Relaxed structures: Pm-3m SrZrO3(100) on I4/mmm Ba2SnO4(001)

1 cell of SrZrO3(100) on 1 of Ba2SnO4(001), with [001] along [010]; the film is strained by +0.1% and +0.1% in the plane and +0.2% along its normal. The learned potential PET-MAD placed the film on the substrate, for up to three pairs of terminations. DFT then relaxed up to 6 Å on each side of the interface, with the rest of the substrate held and the rest of the film rigid, and the same atoms of each slab alone.

The interface (6 Ba, 27 O, 3 Sn, 5 Sr and 5 Zr atoms), relaxed in r2SCAN+rVV10:
46
Lattice="4.1438 0 0 0 4.1438 0 0 0 51.2" pbc="T T F"
O 4.139 0.004 6.561
Ba 2.072 2.072 6.658
O 2.069 0.001 8.602
Sn 4.14 0.001 8.6
O 4.142 2.074 8.603
Ba 2.067 2.071 10.545
O 4.143 0.005 10.669
O 2.072 2.072 13.165
Ba 0 0 13.29
O 2.072 0 15.236
O 0 2.072 15.236
Sn 2.072 2.072 15.236
Ba 0 0 17.183
O 2.072 2.072 17.307
O 0.005 4.141 19.801
Ba 2.074 2.069 19.945
O 0.005 2.069 21.888
Sn 0.004 4.141 21.854
O 2.076 4.14 21.888
Ba 2.075 2.072 23.933
O 0.005 4.139 23.91
Zr 0.004 0.003 26.026
O 0.008 2.067 26.066
O 2.078 4.129 26.067
Sr 2.069 2.121 28.083
O 0.01 4.112 28.079
Zr 0.006 4.143 30.149
O 2.079 4.111 30.148
O 0.012 2.061 30.151
Sr 2.078 2.07 32.213
O 0.006 4.142 32.213
O 0.006 2.07 34.287
Zr 0.006 4.142 34.287
O 2.078 4.142 34.287
Sr 2.078 2.07 36.361
O 0.006 4.142 36.361
O 0.006 2.07 38.435
Zr 0.006 4.142 38.435
O 2.078 4.142 38.435
Sr 2.078 2.068 40.425
O 0.005 4.14 40.488
O 0.005 2.067 42.564
Zr 0.006 4.141 42.62
O 2.076 4.136 42.563
Sr 2.095 2.083 44.331
O 4.126 4.123 44.644

The strained slab of Pm-3m SrZrO3(100) alone (15 O, 5 Sr and 5 Zr atoms), relaxed in r2SCAN+rVV10:
25
Lattice="4.1438 0 0 0 4.1438 0 0 0 32" pbc="T T F"
Zr 0 0.003 6.741
O 0.009 2.069 6.758
O 2.078 4.136 6.752
Sr 2.058 2.09 8.571
O 0.016 4.132 8.692
O 0.029 2.061 10.784
Zr 0.007 4.14 10.783
O 2.085 4.11 10.778
O 0.008 0.001 12.828
Sr 2.08 2.073 12.828
Zr 0.008 0.001 14.902
O 2.08 0.001 14.902
O 0.008 2.073 14.902
O 0.008 0.001 16.976
Sr 2.08 2.073 16.976
Zr 0.008 0.001 19.05
O 2.08 0.001 19.05
O 0.008 2.073 19.05
Sr 2.08 2.071 21.04
O 0.007 0 21.103
Zr 0.008 0.001 23.235
O 0.007 2.071 23.179
O 2.078 4.139 23.178
Sr 2.097 2.086 24.947
O 4.128 4.126 25.259

The interface (6 Ba, 27 O, 3 Sn, 5 Sr and 5 Zr atoms), relaxed in r2SCAN+rVV10:
46
Lattice="4.1438 0 0 0 4.1438 0 0 0 51.84" pbc="T T F"
O 4.139 0.004 6.808
Ba 2.072 2.072 6.905
O 2.069 0.001 8.85
Sn 4.14 0.001 8.847
O 4.142 2.074 8.85
Ba 2.067 2.071 10.792
O 4.143 0.005 10.916
O 2.072 2.072 13.412
Ba 0 0 13.537
O 2.072 0 15.483
O 0 2.072 15.483
Sn 2.072 2.072 15.483
Ba 0 0 17.43
O 2.072 2.072 17.554
O 0.003 0 20.059
Ba 2.072 2.073 20.174
Sn 0.002 0.001 22.129
O 2.074 0.003 22.108
O 4.139 2.073 22.107
Ba 2.073 2.073 24.012
O 0.008 4.142 24.216
O 2.254 2.02 26.523
Sr 4.089 0.015 26.723
O 0.067 2.03 28.612
Zr 2.107 2.062 28.578
O 2.154 4.12 28.606
Sr 4.115 0.033 30.701
O 2.202 2.024 30.668
O 0.06 2.059 32.73
Zr 2.132 2.059 32.73
O 2.132 4.131 32.73
O 2.132 2.059 34.804
Sr 0.06 4.131 34.804
O 0.06 2.059 36.878
Zr 2.132 2.059 36.878
O 2.132 4.131 36.878
O 2.132 2.059 38.952
Sr 0.06 4.131 38.952
O 0.063 2.058 41.002
Zr 2.132 2.058 40.996
O 2.145 4.13 40.999
O 2.138 2.057 43.087
Sr 0.051 4.127 43.209
O 0.062 2.053 45.027
Zr 2.129 2.055 45.04
O 2.138 4.127 45.025

The strained slab of Pm-3m SrZrO3(100) alone (15 O, 5 Sr and 5 Zr atoms), relaxed in r2SCAN+rVV10:
25
Lattice="4.1438 0 0 0 4.1438 0 0 0 32" pbc="T T F"
O 2.381 2.036 6.752
Sr 3.979 4.131 7.022
Zr 2.094 2.047 8.774
O 2.159 4.111 8.813
O 0.071 2.013 8.852
Sr 4.097 0.009 10.934
O 2.224 2.041 10.88
O 0.059 2.062 12.941
Zr 2.13 2.062 12.941
O 2.13 4.134 12.941
O 2.13 2.062 15.015
Sr 0.059 4.134 15.015
O 0.059 2.062 17.089
Zr 2.13 2.062 17.089
O 2.13 4.134 17.089
O 2.13 2.062 19.163
Sr 0.059 4.134 19.163
O 0.062 2.061 21.213
Zr 2.13 2.061 21.207
O 2.143 4.133 21.21
O 2.137 2.06 23.299
Sr 0.05 4.13 23.42
O 0.061 2.056 25.238
O 2.137 4.13 25.236
Zr 2.128 2.058 25.251
